Relaxed crystal structures

AlSe (R3m), relaxed in r2SCAN:
{"group": "R3m", "cell": {"a": 3.76, "c": 25.542}, "sites": [["Al", "3a", 0, 0, 0], ["Al", "3a", 0, 0, 0.1011], ["Se", "3a", 0, 0, 0.2887], ["Se", "3a", 0, 0, 0.479]]}
